Relaxed structures: Pnma SrCO3(001) on R-3m RbSmSe2(10-14)

4 cells of SrCO3(001) on 3 of RbSmSe2(10-14), with [010] along [3-2-1-1]; the film is strained by +1.0% and −1.6% in the plane and +0.7% along its normal. The learned potential PET-MAD placed the film on the substrate, for up to three pairs of terminations. DFT then relaxed up to 6 Å on each side of the interface, with the rest of the substrate held and the rest of the film rigid, and the same atoms of each slab alone.

The interface (40 C, 120 O, 18 Rb, 36 Se, 18 Sm and 40 Sr atoms), relaxed in r2SCAN+rVV10:
272
Lattice="4.289 9.3315 0 -8.578 9.3315 0 0 0 51.2" pbc="T T F"
Se 0.001 2.338 6.615
Rb -6.429 8.867 6.64
Rb -2.14 8.867 6.64
Rb 2.149 8.867 6.64
Se -4.288 11.67 6.615
Se 0.001 11.67 6.615
Sm -2.146 4.131 7.083
Se -4.29 6.13 7.058
Se -0.001 6.13 7.058
Sm -6.435 13.463 7.083
Sm -2.146 13.463 7.083
Se -4.29 15.461 7.058
Se -2.145 4.208 9.828
Se -6.434 13.539 9.828
Se -2.145 13.539 9.828
Rb -0.001 1.467 9.902
Sm -4.291 6.205 9.927
Sm -0.002 6.205 9.927
Rb -4.29 10.798 9.902
Rb -0.001 10.798 9.902
Sm -4.291 15.536 9.927
Se -6.436 8.131 10.14
Se -2.147 8.131 10.14
Se 2.142 8.131 10.14
Se -4.289 6.077 12.822
Se 0 6.077 12.822
Se -4.289 15.408 12.822
Rb -2.144 3.417 13.027
Sm -6.433 8.083 13.027
Sm -2.144 8.083 13.027
Sm 2.144 8.083 13.027
Rb -6.433 12.749 13.027
Rb -2.145 12.749 13.027
Se 0 0.758 13.231
Se -4.289 10.089 13.231
Se 0 10.089 13.231
Se -6.433 8.048 15.97
Se -2.144 8.048 15.97
Se 2.144 8.048 15.97
Sm 0 0.723 16.175
Rb -4.289 5.389 16.175
Rb 0 5.389 16.175
Sm -4.289 10.055 16.175
Sm 0 10.055 16.175
Rb -4.289 14.72 16.175
Se -2.144 2.729 16.379
Se -6.433 12.061 16.379
Se -2.144 12.061 16.379
Se -0.056 0.669 19.141
Se -4.304 9.946 19.131
Se 0.074 10.022 19.077
Rb -2.078 7.365 19.223
Sm -2.077 2.726 19.297
Se -4.31 4.704 19.349
Rb -6.537 7.363 19.32
Sm -6.467 11.94 19.337
Sm -2.166 11.914 19.3
Rb 2.207 7.289 19.412
Se -4.31 13.883 19.528
Se 0.054 4.679 19.62
Sm -4.344 4.859 22.085
Se -1.96 11.932 22.186
Se -2.163 2.891 22.286
Rb 0.298 9.504 22.286
Se -6.555 11.838 22.299
Sm -4.266 13.652 22.406
Se -2.077 6.789 22.45
Se -2.313 15.792 22.533
Sm 0.03 4.846 22.648
Se 2.31 6.503 22.812
Rb -4.302 9.082 22.896
Rb 4.018 9.402 23.094
O -4.144 13.008 24.838
O -0.714 5.277 24.963
O -6.342 8.43 25.097
O 1.119 10.158 25.056
Sr -2.822 3.483 25.249
Sr -0.778 8.206 25.171
Sr -6.114 11.007 25.245
Sr -3.865 15.707 25.23
O -3.852 5.708 25.808
O -3.094 7.834 25.811
O 3.466 8.336 25.849
O 0.169 1.007 25.89
O -1.774 10.382 25.869
O -0.829 12.429 25.882
O 1.391 3.627 26.003
C -3.933 12.874 26.112
C -0.757 5.402 26.244
O -6.002 14.854 26.168
C -6.146 8.268 26.35
C 1.226 10.123 26.328
C -3.493 6.774 26.423
C 3.983 9.308 26.503
C -1.349 11.426 26.484
C 1.926 4.566 26.701
O -4.358 11.831 26.744
O -0.307 6.461 26.824
O -3.378 13.809 26.789
O -6.499 7.169 26.943
O -1.319 4.5 26.968
O 0.72 9.149 27.008
O 1.776 11.103 26.98
O -5.651 9.224 27.066
O -3.532 6.807 27.723
O 4.011 9.252 27.793
Sr -3.279 9.572 27.802
O -1.461 11.486 27.781
Sr -1.109 14.235 27.777
Sr -0.072 2.552 27.901
Sr 2.074 7.248 27.875
O 1.764 4.539 27.988
Sr -1.627 6.011 29.183
Sr -6.954 8.374 29.226
Sr 0.48 10.678 29.209
Sr -4.779 13.037 29.187
O -3.515 4.024 29.256
O -1.375 8.688 29.257
O -6.711 11.02 29.262
O -4.569 15.689 29.256
O -1.191 1.823 30.045
O 0.953 6.489 30.045
O -4.408 8.821 30.045
O -2.263 13.487 30.045
O -0.568 3.945 30.059
O 1.577 8.611 30.059
O -3.785 10.943 30.059
O -1.64 15.609 30.059
C -3.57 4.05 30.542
C -1.425 8.716 30.542
C -6.786 11.049 30.542
C -4.642 15.715 30.542
C -0.886 2.884 30.712
C 1.259 7.55 30.712
C -4.102 9.883 30.712
C -1.958 14.549 30.712
O -3.254 5.111 31.194
O -1.731 7.652 31.206
O -1.109 9.777 31.194
O -7.092 9.985 31.206
O -6.47 12.11 31.194
O 0.414 12.318 31.206
O -4.947 14.651 31.206
O -4.326 16.775 31.194
O -0.841 2.866 32
Sr 1.069 4.861 32.044
Sr -4.292 7.194 32.044
O 1.304 7.532 32
Sr 3.214 9.527 32.044
O -4.058 9.864 32
Sr -2.148 11.86 32.044
O -1.913 14.53 32
Sr -2.75 3.705 33.442
Sr -0.606 8.371 33.442
Sr -5.967 10.704 33.442
Sr -3.822 15.369 33.442
O -0.84 5.706 33.486
O -6.201 8.039 33.486
O 1.305 10.371 33.486
O -4.056 12.704 33.486
O 0.046 0.912 34.275
O 1.57 3.452 34.291
O 2.191 5.578 34.275
O -3.791 5.785 34.291
O -3.17 7.911 34.275
O 3.715 8.118 34.291
O -1.646 10.45 34.291
O -1.026 12.577 34.275
C -0.795 5.68 34.777
C -6.156 8.013 34.777
C 1.35 10.345 34.777
C -4.011 12.678 34.777
C 1.887 4.514 34.94
C -3.475 6.847 34.94
C 4.031 9.18 34.94
C -1.33 11.512 34.94
O -1.111 4.615 35.422
O -0.491 6.743 35.443
O -5.852 9.076 35.443
O 1.033 9.281 35.422
O 1.654 11.409 35.443
O -4.328 11.614 35.422
O -3.707 13.742 35.443
O -2.184 16.279 35.422
O 1.839 4.535 36.231
O -3.522 6.868 36.231
O 3.984 9.2 36.231
O -1.378 11.533 36.231
Sr -0.07 2.538 36.275
Sr 2.075 7.204 36.275
Sr -3.286 9.537 36.275
Sr -1.142 14.203 36.275
O -3.518 4.032 37.716
Sr -1.613 6.022 37.672
Sr -6.974 8.355 37.672
O -1.373 8.698 37.716
Sr 0.532 10.688 37.672
O -6.734 11.031 37.716
Sr -4.83 13.021 37.672
O -4.59 15.696 37.716
O -1.191 1.823 38.508
O -0.568 3.945 38.522
O 0.953 6.489 38.508
O 1.577 8.611 38.522
O -4.408 8.821 38.508
O -3.785 10.943 38.522
O -2.263 13.487 38.508
O -1.64 15.609 38.522
C -3.57 4.05 39.006
C -1.425 8.716 39.006
C -6.786 11.049 39.006
C -4.642 15.715 39.006
C -0.886 2.884 39.175
C 1.259 7.55 39.175
C -4.102 9.883 39.175
C -1.958 14.549 39.175
O -3.254 5.111 39.657
O -1.731 7.652 39.67
O -1.109 9.777 39.657
O -7.092 9.985 39.67
O -6.47 12.11 39.657
O 0.414 12.318 39.67
O -4.947 14.651 39.67
O -4.326 16.775 39.657
O -0.832 2.858 40.458
Sr 1.061 4.863 40.502
Sr -4.3 7.196 40.502
O 1.313 7.524 40.458
Sr 3.206 9.529 40.502
O -4.048 9.857 40.458
Sr -2.155 11.862 40.502
O -1.904 14.523 40.458
Sr -2.751 3.717 41.884
O -0.868 5.688 41.942
O -6.229 8.021 41.942
Sr -0.606 8.383 41.884
O 1.277 10.354 41.942
Sr -5.967 10.716 41.884
O -4.085 12.687 41.942
Sr -3.823 15.381 41.884
O 0.228 0.816 42.761
O 1.427 3.474 42.769
O 2.372 5.481 42.761
O -3.935 5.807 42.769
O -2.989 7.814 42.761
O 3.571 8.139 42.769
O -1.79 10.472 42.769
O -0.844 12.48 42.761
C -0.799 5.667 43.237
C -6.16 8 43.237
C 1.346 10.333 43.237
C -4.016 12.666 43.237
C 1.858 4.499 43.435
C -3.503 6.832 43.435
C 4.003 9.165 43.435
C -1.359 11.498 43.435
O -0.301 6.681 43.847
O -5.662 9.014 43.847
O 1.844 11.347 43.847
O -3.517 13.68 43.847
O -1.259 4.647 43.864
O 0.886 9.313 43.864
O -4.475 11.646 43.864
O -2.331 16.312 43.864
Sr -0.151 2.574 44.458
Sr 1.994 7.24 44.458
Sr -3.368 9.573 44.458
Sr -1.223 14.239 44.458
O 1.7 4.575 44.693
O -3.661 6.908 44.693
O 3.844 9.241 44.693
O -1.517 11.574 44.693

The strained slab of Pnma SrCO3(001) alone (40 C, 120 O and 40 Sr atoms), relaxed in r2SCAN+rVV10:
200
Lattice="4.289 9.3315 0 -8.578 9.3315 0 0 0 33.6" pbc="T T F"
O -0.969 5.701 6.972
O -6.33 8.034 6.971
O 1.176 10.367 6.971
O -4.186 12.7 6.972
Sr -2.822 3.705 7.185
Sr -0.677 8.371 7.185
Sr -6.038 10.704 7.185
Sr -3.894 15.37 7.185
O 0.245 0.814 7.819
O 1.43 3.443 7.8
O 2.389 5.48 7.819
O -3.932 5.776 7.8
O -2.972 7.813 7.819
O 3.574 8.109 7.8
O -1.787 10.442 7.8
O -0.828 12.479 7.819
C -0.822 5.631 8.233
C -6.183 7.964 8.232
C 1.323 10.296 8.232
C -4.038 12.629 8.233
C 1.885 4.467 8.426
C -3.476 6.799 8.426
C 4.03 9.132 8.426
C -1.331 11.465 8.426
O -1.257 4.604 8.898
O -0.31 6.617 8.905
O -5.671 8.95 8.905
O 0.888 9.27 8.899
O 1.835 11.283 8.905
O -4.474 11.602 8.898
O -3.527 13.616 8.905
O -2.329 16.268 8.898
O 1.811 4.489 9.723
O -3.55 6.822 9.723
O 3.956 9.155 9.723
O -1.405 11.488 9.723
Sr -0.068 2.518 9.772
Sr 2.076 7.183 9.772
Sr -3.285 9.516 9.772
Sr -1.14 14.182 9.772
Sr -1.619 5.988 11.148
Sr -6.98 8.321 11.148
Sr 0.526 10.654 11.148
Sr -4.836 12.986 11.148
O -3.512 3.988 11.201
O -1.368 8.654 11.201
O -6.729 10.987 11.201
O -4.585 15.653 11.201
O -1.192 1.786 11.987
O -0.569 3.908 12.002
O 0.953 6.452 11.987
O 1.576 8.574 12.002
O -4.409 8.785 11.987
O -3.785 10.907 12.002
O -2.264 13.45 11.987
O -1.641 15.572 12.002
C -3.57 4.014 12.485
C -1.426 8.68 12.485
C -6.787 11.012 12.485
C -4.643 15.678 12.485
C -0.886 2.848 12.654
C 1.258 7.513 12.654
C -4.103 9.846 12.654
C -1.959 14.512 12.654
O -3.255 5.074 13.136
O -1.731 7.616 13.149
O -1.11 9.74 13.136
O -7.092 9.949 13.149
O -6.471 12.073 13.136
O 0.413 12.281 13.149
O -4.948 14.614 13.149
O -4.327 16.739 13.136
O -0.842 2.829 13.943
O 1.303 7.495 13.943
O -4.058 9.828 13.943
O -1.914 14.494 13.943
Sr 1.068 4.824 13.987
Sr -4.293 7.157 13.987
Sr 3.213 9.49 13.987
Sr -2.148 11.823 13.987
Sr -2.751 3.669 15.384
O -0.84 5.669 15.429
O -6.202 8.002 15.429
Sr -0.606 8.334 15.384
O 1.304 10.335 15.429
Sr -5.967 10.667 15.384
O -4.057 12.668 15.429
Sr -3.823 15.333 15.384
O 0.046 0.876 16.218
O 1.57 3.415 16.233
O 2.19 5.541 16.218
O -3.792 5.748 16.233
O -3.171 7.874 16.218
O 3.714 8.081 16.233
O -1.647 10.414 16.233
O -1.027 12.54 16.218
C -0.795 5.643 16.719
C -6.157 7.976 16.719
C 1.349 10.309 16.719
C -4.012 12.642 16.719
C 1.886 4.477 16.883
C -3.475 6.81 16.883
C 4.03 9.143 16.883
C -1.331 11.476 16.883
O -1.112 4.578 17.365
O -0.491 6.707 17.385
O -5.853 9.04 17.385
O 1.033 9.244 17.365
O 1.653 11.372 17.385
O -4.329 11.577 17.365
O -3.708 13.705 17.385
O -2.184 16.243 17.365
Sr -0.07 2.502 18.218
O 1.838 4.498 18.174
O -3.523 6.831 18.174
Sr 2.074 7.167 18.218
O 3.983 9.164 18.174
Sr -3.287 9.5 18.218
O -1.378 11.497 18.174
Sr -1.143 14.166 18.218
Sr -1.613 5.986 19.615
Sr -6.975 8.318 19.615
Sr 0.531 10.651 19.615
Sr -4.83 12.984 19.615
O -3.518 3.995 19.659
O -1.374 8.661 19.659
O -6.735 10.994 19.659
O -4.591 15.66 19.659
O -1.192 1.786 20.451
O -0.569 3.908 20.465
O 0.953 6.452 20.451
O 1.576 8.574 20.465
O -4.409 8.785 20.451
O -3.785 10.907 20.465
O -2.264 13.45 20.451
O -1.641 15.572 20.465
C -3.57 4.014 20.948
C -1.426 8.68 20.948
C -6.787 11.012 20.948
C -4.643 15.678 20.948
C -0.886 2.848 21.118
C 1.258 7.513 21.118
C -4.103 9.846 21.118
C -1.959 14.512 21.118
O -3.255 5.074 21.6
O -1.731 7.616 21.612
O -1.11 9.74 21.6
O -7.092 9.949 21.612
O -6.471 12.073 21.6
O 0.413 12.281 21.612
O -4.948 14.614 21.612
O -4.327 16.739 21.6
O -0.832 2.822 22.4
Sr 1.061 4.827 22.445
Sr -4.3 7.16 22.445
O 1.312 7.487 22.4
Sr 3.205 9.492 22.445
O -4.049 9.82 22.4
Sr -2.156 11.825 22.445
O -1.904 14.486 22.4
Sr -2.751 3.68 23.826
Sr -0.607 8.346 23.826
Sr -5.968 10.679 23.826
Sr -3.824 15.345 23.826
O -0.868 5.651 23.884
O -6.23 7.984 23.884
O 1.276 10.317 23.884
O -4.085 12.65 23.884
O 0.227 0.779 24.704
O 1.426 3.437 24.711
O 2.372 5.445 24.704
O -3.935 5.77 24.711
O -2.989 7.778 24.704
O 3.57 8.103 24.711
O -1.791 10.436 24.711
O -0.845 12.443 24.704
C -0.799 5.631 25.18
C -6.161 7.964 25.18
C 1.345 10.296 25.18
C -4.016 12.629 25.18
C 1.857 4.463 25.377
C -3.504 6.796 25.377
C 4.002 9.128 25.377
C -1.359 11.461 25.377
O -1.259 4.611 25.807
O -0.301 6.645 25.79
O -5.663 8.978 25.79
O 0.885 9.277 25.807
O 1.843 11.31 25.79
O -4.476 11.61 25.807
O -3.518 13.643 25.79
O -2.332 16.275 25.807
Sr -0.151 2.538 26.4
Sr 1.993 7.203 26.4
Sr -3.368 9.536 26.4
Sr -1.224 14.202 26.4
O 1.699 4.539 26.635
O -3.662 6.872 26.635
O 3.844 9.204 26.635
O -1.517 11.537 26.635
